Relaxed structures: Pm-3m HfIr3(110) on P213 RhSi(110)

3 cells of HfIr3(110) on 2 of RhSi(110), with [1-11] along [1-10]; the film is strained by −2.7% and −2.7% in the plane and +1.8% along its normal. The learned potential PET-MAD placed the film on the substrate, for up to three pairs of terminations. DFT then relaxed up to 6 Å on each side of the interface, with the rest of the substrate held and the rest of the film rigid, and the same atoms of each slab alone.

The interface (15 Hf, 45 Ir, 32 Rh and 32 Si atoms), relaxed in r2SCAN+rVV10:
124
Lattice="0 6.6151 0 -9.3552 0 0 0 0 40.32" pbc="T T F"
Si -6.548 6.529 7.006
Si -1.871 6.529 7.006
Rh -8.868 5.916 7.533
Rh -4.191 5.916 7.533
Si -7.543 3.903 7.618
Si -2.866 3.903 7.618
Rh -5.25 3.37 8.221
Rh -0.572 3.37 8.221
Rh -7.508 1.649 8.404
Rh -2.83 1.649 8.404
Si -5.118 1.096 8.941
Si -0.441 1.096 8.941
Rh -6.586 5.67 9.225
Rh -1.908 5.67 9.225
Si -8.957 4.977 9.745
Si -4.28 4.977 9.745
Si -6.609 3.285 10.162
Si -1.932 3.285 10.162
Si -7.472 0.624 10.774
Si -2.795 0.624 10.774
Rh -8.886 2.641 10.782
Rh -4.209 2.641 10.782
Rh -5.139 6.609 11.431
Rh -0.461 6.609 11.431
Rh -7.48 4.952 11.804
Rh -2.802 4.952 11.804
Rh -6.564 2.294 12.409
Rh -1.886 2.294 12.409
Si -5.108 4.352 12.409
Si -0.43 4.352 12.409
Si -8.925 1.654 13.018
Si -4.247 1.654 13.018
Si -6.586 0 13.454
Si -1.908 0 13.454
Si -7.447 3.916 14.063
Si -2.769 3.916 14.063
Rh -8.902 5.975 14.063
Rh -4.225 5.975 14.063
Rh -5.139 3.294 14.718
Rh -0.458 3.294 14.713
Rh -7.481 1.67 15.08
Rh -2.803 1.673 15.084
Si -0.416 1.054 15.747
Rh -6.533 5.629 15.678
Rh -1.865 5.623 15.665
Si -5.083 1.054 15.753
Si -8.969 4.915 16.324
Si -4.288 4.94 16.308
Si -6.581 3.257 16.793
Si -1.89 3.265 16.804
Si -7.391 0.646 17.303
Si -2.732 0.646 17.347
Rh -8.964 2.631 17.448
Rh -4.253 2.643 17.444
Rh -0.476 6.54 17.936
Rh -5.11 6.568 18.004
Rh -7.521 4.956 18.189
Rh -2.849 4.958 18.169
Rh -6.675 2.303 18.999
Rh -1.987 2.344 19.08
Si -5.087 4.423 19.277
Si -0.515 4.446 19.549
Si -8.182 0.358 19.619
Si -3.479 0.399 19.783
Ir -4.464 2.451 20.55
Ir -1.151 0.101 20.596
Ir -8.992 2.408 20.566
Ir -5.922 0.196 20.667
Ir -7.484 4.558 20.75
Ir -2.812 4.571 20.739
Ir -3.568 0.155 22.131
Ir -6.701 2.371 22.077
Hf -2.005 2.352 22.069
Ir -0.456 4.575 22.107
Hf -5.153 4.579 22.191
Hf -8.244 0.166 22.277
Ir -5.896 0.173 23.527
Ir -1.249 0.162 23.535
Ir -9.053 2.381 23.531
Ir -4.337 2.36 23.515
Ir -2.788 4.565 23.533
Ir -7.475 4.562 23.551
Hf -6.689 2.365 24.931
Ir -2.018 2.371 24.933
Ir -8.252 0.16 24.971
Hf -3.571 0.163 24.979
Ir -5.131 4.575 24.957
Hf -0.461 4.575 24.963
Ir -5.913 0.163 26.367
Ir -1.234 0.163 26.368
Ir -9.031 2.368 26.367
Ir -4.353 2.368 26.368
Ir -7.471 4.573 26.368
Ir -2.794 4.573 26.367
Hf -8.251 0.163 27.78
Ir -3.575 0.162 27.78
Ir -6.693 2.367 27.78
Hf -2.014 2.368 27.78
Hf -5.133 4.573 27.78
Ir -0.457 4.572 27.78
Ir -5.916 0.157 29.186
Ir -1.23 0.168 29.186
Ir -9.034 2.362 29.186
Ir -4.349 2.373 29.186
Ir -7.467 4.578 29.186
Ir -2.797 4.567 29.186
Ir -8.25 0.161 30.64
Hf -3.574 0.163 30.582
Hf -6.692 2.368 30.582
Ir -2.013 2.366 30.64
Ir -5.132 4.571 30.64
Hf -0.456 4.573 30.582
Ir -5.908 0.164 32.053
Ir -1.236 0.158 32.053
Ir -9.027 2.369 32.053
Ir -4.354 2.363 32.053
Ir -7.473 4.568 32.053
Ir -2.79 4.574 32.053
Ir -3.574 0.159 33.339
Ir -6.692 2.364 33.339
Ir -0.456 4.569 33.339
Hf -8.25 0.161 33.352
Hf -2.013 2.366 33.352
Hf -5.132 4.571 33.352

The strained slab of Pm-3m HfIr3(110) alone (15 Hf and 45 Ir atoms), relaxed in r2SCAN+rVV10:
60
Lattice="0 6.6151 0 -9.3552 0 0 0 0 25.6" pbc="T T F"
Ir -5.921 0.172 6.529
Ir -1.231 0.179 6.53
Ir -9.039 2.377 6.529
Ir -4.349 2.385 6.53
Ir -7.468 4.59 6.53
Ir -2.803 4.582 6.529
Hf -8.254 0.176 7.829
Ir -3.576 0.176 7.812
Ir -6.694 2.381 7.812
Hf -2.017 2.381 7.829
Hf -5.135 4.586 7.829
Ir -0.458 4.586 7.812
Ir -5.916 0.176 9.239
Ir -1.236 0.175 9.239
Ir -9.035 2.381 9.239
Ir -4.354 2.38 9.239
Ir -7.473 4.585 9.239
Ir -2.798 4.586 9.239
Ir -8.254 0.176 10.656
Hf -3.576 0.176 10.658
Hf -6.694 2.381 10.658
Ir -2.017 2.381 10.656
Ir -5.135 4.586 10.656
Hf -0.458 4.586 10.658
Ir -5.915 0.176 12.065
Ir -1.237 0.176 12.067
Ir -9.034 2.381 12.065
Ir -4.355 2.381 12.067
Ir -7.474 4.586 12.067
Ir -2.797 4.586 12.065
Hf -8.254 0.175 13.478
Ir -3.577 0.175 13.478
Ir -6.696 2.38 13.478
Hf -2.017 2.38 13.478
Hf -5.135 4.585 13.478
Ir -0.459 4.585 13.478
Ir -5.918 0.169 14.884
Ir -1.233 0.181 14.884
Ir -9.036 2.374 14.884
Ir -4.351 2.386 14.884
Ir -7.469 4.591 14.884
Ir -2.8 4.579 14.884
Ir -8.253 0.174 16.338
Hf -3.576 0.175 16.28
Hf -6.695 2.38 16.28
Ir -2.016 2.379 16.338
Ir -5.134 4.584 16.338
Hf -0.458 4.585 16.28
Ir -5.911 0.176 17.752
Ir -1.238 0.17 17.751
Ir -9.029 2.381 17.752
Ir -4.357 2.375 17.751
Ir -7.475 4.58 17.751
Ir -2.792 4.587 17.752
Ir -3.576 0.172 19.037
Ir -6.695 2.377 19.037
Ir -0.458 4.582 19.037
Hf -8.252 0.173 19.051
Hf -2.016 2.378 19.051
Hf -5.134 4.583 19.051

The interface (15 Hf, 45 Ir, 32 Rh and 32 Si atoms), relaxed in r2SCAN+rVV10:
124
Lattice="0 6.6151 0 -9.3552 0 0 0 0 40.32" pbc="T T F"
Si -6.548 6.529 7.012
Si -1.871 6.529 7.012
Rh -8.868 5.916 7.539
Rh -4.191 5.916 7.539
Si -7.543 3.903 7.624
Si -2.866 3.903 7.624
Rh -5.25 3.37 8.227
Rh -0.572 3.37 8.227
Rh -7.508 1.649 8.41
Rh -2.83 1.649 8.41
Si -5.118 1.096 8.947
Si -0.441 1.096 8.947
Rh -6.586 5.67 9.231
Rh -1.908 5.67 9.231
Si -8.957 4.977 9.751
Si -4.28 4.977 9.751
Si -6.609 3.285 10.168
Si -1.932 3.285 10.168
Si -7.472 0.624 10.78
Si -2.795 0.624 10.78
Rh -8.886 2.641 10.789
Rh -4.209 2.641 10.789
Rh -5.139 6.609 11.438
Rh -0.461 6.609 11.438
Rh -7.48 4.952 11.81
Rh -2.802 4.952 11.81
Rh -6.564 2.294 12.415
Rh -1.886 2.294 12.415
Si -5.108 4.352 12.415
Si -0.43 4.352 12.415
Si -8.925 1.654 13.024
Si -4.247 1.654 13.024
Si -6.586 0 13.46
Si -1.908 0 13.46
Si -7.447 3.916 14.069
Si -2.769 3.916 14.069
Rh -8.902 5.975 14.069
Rh -4.225 5.975 14.069
Rh -5.134 3.299 14.74
Rh -0.473 3.292 14.716
Rh -7.484 1.671 15.09
Rh -2.814 1.668 15.101
Si -0.414 1.055 15.733
Rh -1.905 5.602 15.66
Rh -6.49 5.654 15.677
Si -5.103 1.058 15.782
Si -8.99 4.94 16.283
Si -4.261 4.915 16.35
Si -6.556 3.197 16.838
Si -1.888 3.247 16.848
Si -2.741 0.629 17.312
Si -7.424 0.628 17.354
Rh -8.927 2.658 17.448
Rh -4.291 2.629 17.502
Rh -0.476 6.582 17.89
Rh -7.501 4.969 18.098
Rh -5.086 6.508 18.051
Rh -2.821 4.938 18.28
Rh -1.946 2.346 19.143
Rh -6.78 2.03 19.196
Si -0.383 4.442 19.245
Si -5.317 4.142 19.289
Si -3.347 0.417 19.716
Si -8.318 6.535 19.749
Ir -4.418 2.28 20.614
Ir -1.227 6.571 20.622
Ir -7.45 4.37 20.675
Hf -9.072 2.25 20.777
Hf -5.848 6.596 20.827
Hf -2.824 4.378 20.879
Ir -6.693 2.206 22.127
Ir -2.033 2.18 22.133
Ir -3.575 0.003 22.177
Ir -5.159 4.406 22.189
Ir -0.458 4.411 22.161
Ir -8.242 6.61 22.179
Ir -5.92 0 23.576
Ir -9.042 2.189 23.563
Hf -4.365 2.204 23.579
Hf -7.482 4.396 23.604
Ir -2.797 4.403 23.593
Hf -1.238 6.608 23.595
Ir -6.701 2.193 24.993
Ir -2.024 2.202 24.988
Ir -5.138 4.408 25.004
Ir -0.46 4.398 25.002
Ir -8.257 6.609 25.008
Ir -3.582 6.612 25.018
Hf -9.037 2.199 26.413
Ir -4.361 2.199 26.413
Ir -7.479 4.404 26.413
Hf -2.8 4.404 26.413
Hf -5.919 6.609 26.413
Ir -1.242 6.609 26.413
Ir -6.698 2.2 27.827
Ir -2.021 2.2 27.825
Ir -5.139 4.405 27.825
Ir -0.461 4.405 27.827
Ir -8.258 6.61 27.825
Ir -3.579 6.61 27.827
Ir -9.037 2.198 29.222
Hf -4.361 2.2 29.226
Hf -7.479 4.405 29.226
Ir -2.8 4.403 29.222
Ir -5.918 6.608 29.222
Hf -1.243 6.61 29.226
Ir -6.698 2.198 30.636
Ir -2.02 2.2 30.636
Ir -5.138 4.405 30.636
Ir -0.461 4.403 30.636
Ir -8.257 6.61 30.636
Ir -3.579 6.608 30.636
Hf -9.037 2.199 32.026
Hf -2.8 4.404 32.026
Hf -5.919 6.609 32.026
Ir -4.357 2.198 32.1
Ir -7.476 4.403 32.1
Ir -1.239 6.608 32.1
Ir -6.693 2.203 33.339
Ir -2.021 2.191 33.341
Ir -5.14 4.396 33.341
Ir -0.456 4.408 33.339
Ir -8.258 6.601 33.341
Ir -3.574 6.613 33.339

The strained slab of Pm-3m HfIr3(110) alone (15 Hf and 45 Ir atoms), relaxed in r2SCAN+rVV10:
60
Lattice="0 6.6151 0 -9.3552 0 0 0 0 25.6" pbc="T T F"
Hf -9.052 2.198 6.544
Hf -2.815 4.403 6.544
Hf -5.933 6.608 6.544
Ir -4.374 2.198 6.573
Ir -7.493 4.403 6.573
Ir -1.256 6.608 6.573
Ir -6.711 2.204 7.825
Ir -2.038 2.193 7.825
Ir -5.156 4.398 7.825
Ir -0.474 4.409 7.825
Ir -8.274 6.603 7.825
Ir -3.592 6.614 7.825
Ir -9.052 2.198 9.249
Ir -2.815 4.403 9.249
Ir -5.933 6.608 9.249
Hf -4.374 2.198 9.322
Hf -7.493 4.403 9.322
Hf -1.256 6.608 9.322
Ir -6.717 2.195 10.72
Ir -2.031 2.202 10.72
Ir -5.15 4.407 10.72
Ir -0.48 4.4 10.72
Ir -8.268 6.612 10.72
Ir -3.599 6.605 10.72
Hf -9.051 2.198 12.124
Ir -4.375 2.198 12.124
Ir -7.493 4.403 12.124
Hf -2.814 4.404 12.124
Hf -5.933 6.609 12.124
Ir -1.256 6.608 12.124
Ir -6.712 2.199 13.537
Ir -2.035 2.199 13.536
Ir -5.154 4.404 13.536
Ir -0.475 4.404 13.537
Ir -8.272 6.609 13.536
Ir -3.594 6.609 13.537
Ir -9.051 2.197 14.933
Hf -4.375 2.199 14.936
Hf -7.494 4.404 14.936
Ir -2.814 4.402 14.933
Ir -5.932 6.607 14.933
Hf -1.257 6.609 14.936
Ir -6.712 2.197 16.347
Ir -2.034 2.199 16.347
Ir -5.152 4.404 16.347
Ir -0.475 4.402 16.347
Ir -8.271 6.609 16.347
Ir -3.594 6.607 16.347
Hf -9.051 2.198 17.737
Hf -2.815 4.403 17.737
Hf -5.933 6.608 17.737
Ir -4.372 2.197 17.811
Ir -7.49 4.402 17.811
Ir -1.253 6.607 17.811
Ir -6.707 2.202 19.049
Ir -0.47 4.407 19.049
Ir -3.588 6.612 19.049
Ir -2.035 2.19 19.052
Ir -5.154 4.396 19.052
Ir -8.272 6.601 19.052
